Relaxed surfaces of Y2Co2I (P-6m2)

Miller indices refer to the conventional cell with roughly a = 4.0 Å, c = 8.5 Å. A slab's termination, or an adsorbate's site, needn't be the most stable one. Unless it was free, the lattice is the bulk crystal's, which may come from another functional.

A (0001) slab (4 Co, 2 I and 4 Y atoms, net moment 5.8 μB), relaxed in r2SCAN with the first 4 atoms held:
10
Lattice="3.9976 0 0 -1.9988 3.462 0 0 0 29.8145" pbc="T T F"
Co 1.999 1.154 11.896
Co 0 2.308 11.896
Y 0 0 13.673
I 0 2.308 16.141
I 0 2.308 7.837
Y 0 0 9.976
Y 0 0 18.575
Co 1.999 1.154 20.315
Co 0 2.308 20.443
Y 0 0 22.124

A (11-22) slab (12 Co, 6 I and 12 Y atoms, net moment 13 μB), relaxed in r2SCAN:
30
Lattice="6.924 0 0 0 9.3851 0 0 0 25.8564" pbc="T T F"
Y 6.888 6.173 7.829
I 5.834 3.15 8.144
Co 2.311 7.557 8.554
Co 4.628 7.637 8.567
Y 6.923 9.283 9.183
Y 3.492 5.258 9.441
I 2.3 2.204 10.109
Co 1.138 6.919 10.318
Co 5.765 6.877 10.301
Y 3.445 8.511 10.906
Y 0.013 4.37 11.258
I 5.765 1.311 11.984
Co 2.31 5.995 12.041
Co 4.602 5.961 12.032
Y 6.908 7.605 12.85
Y 3.446 3.503 13.006
Co 1.14 5.147 13.824
Co 5.772 5.113 13.816
I 2.303 0.412 13.872
Y 3.475 6.738 14.598
Y 6.907 2.597 14.95
Co 4.6 4.188 15.539
Co 2.303 4.231 15.555
I 5.762 8.904 15.748
Y 0.03 5.85 16.415
Y 3.461 1.825 16.674
Co 1.166 3.471 17.29
Co 5.773 3.551 17.303
I 2.372 7.957 17.712
Y 3.426 4.935 18.028

A (0001) slab (8 Co, 4 I and 8 Y atoms, net moment 11 μB), relaxed in r2SCAN:
20
Lattice="3.9976 0 0 0 6.924 0 0 0 32.2824" pbc="T T F"
I 1.999 5.755 7.822
Y 0 6.856 10.126
Y 1.999 3.549 10.154
Co 0 2.303 11.713
Co 1.999 1.154 11.889
Co 0 4.617 11.946
Co 1.999 5.775 12.019
Y 0 0.025 13.703
Y 1.999 3.427 13.677
I 0 2.313 16.113
I 1.999 5.775 16.17
Y 1.999 3.487 18.58
Y 0 6.889 18.606
Co 1.999 1.155 20.336
Co 0 2.313 20.264
Co 0 4.616 20.393
Co 1.999 5.765 20.57
Y 0 0.087 22.128
Y 1.999 3.394 22.157
I 0 2.293 24.46

A (10-13) slab (10 Co, 5 I and 10 Y atoms, net moment 11.5 μB), relaxed in r2SCAN with the first 10 atoms held:
25
Lattice="3.9976 0 0 1.9988 13.4152 0 0 0 25.8911" pbc="T T F"
Co 1.999 4.481 10.937
Y 1.999 1.569 11.021
Y 3.998 6.5 11.583
Co 3.998 3.588 11.667
I 3.998 9.849 12.033
Co 3.998 1.801 13.128
Y 1.999 12.304 13.213
Y 1.999 3.819 13.774
Co 1.999 0.907 13.859
I 1.999 7.168 14.224
I 1.999 2.174 7.625
Y 3.998 4.264 8.826
Co 3.998 7.222 9
Y 1.999 9.093 9.462
Co 1.999 6.331 9.643
I 1.999 12.573 9.905
Y 3.998 9.596 15.349
Co 3.998 12.613 15.369
Y 3.998 1.163 15.972
Co 1.999 11.681 15.994
I 3.997 4.433 16.643
Co 1.999 9.876 17.392
Y 1.999 7.032 17.459
Co 3.998 8.878 17.865
Y 3.998 11.818 18.072

A (10-11) slab (8 Co, 4 I and 8 Y atoms, net moment 10.6 μB), relaxed in r2SCAN with the first 8 atoms held:
20
Lattice="3.9976 0 0 1.9988 9.1698 0 0 0 27.7257" pbc="T T F"
Co 3.998 6.991 11.924
Y 1.999 4.91 12.322
I 3.998 2.189 12.459
Y 1.999 8.202 13.664
Co 3.998 6.12 14.062
Co 1.999 5.684 15.13
Y 3.998 3.602 15.528
I 1.999 0.882 15.664
Co 3.998 8.549 7.796
Co 1.999 8.148 8.796
I 1.999 3.558 9.134
Y 3.998 6.115 9.203
Y 1.999 0.359 10.396
Co 1.999 7.461 10.926
Y 3.998 6.889 16.877
Co 1.999 4.842 17.281
Co 3.997 4.294 18.283
Y 1.999 2.291 18.579
I 1.999 8.787 19.128
Y 1.999 5.499 19.809

A (10-10) slab (6 Co, 3 I and 6 Y atoms, net moment 8.6 μB), relaxed in r2SCAN with the first 5 atoms held:
15
Lattice="3.9976 0 0 0 8.4912 0 0 0 24.532" pbc="T T F"
Co 1.999 0 11.112
Y 0 1.778 12.266
Y 0 6.713 12.266
Co 1.999 0 13.42
I 1.999 4.246 13.42
Co 0 0 7.724
Y 1.999 1.694 8.856
Y 1.999 6.797 8.856
I 0 4.246 9.586
Co 0 0 9.996
Co 0 0 14.556
Y 1.999 1.779 15.752
Y 1.999 6.712 15.752
Co 0 0 16.801
I 0 4.246 16.974
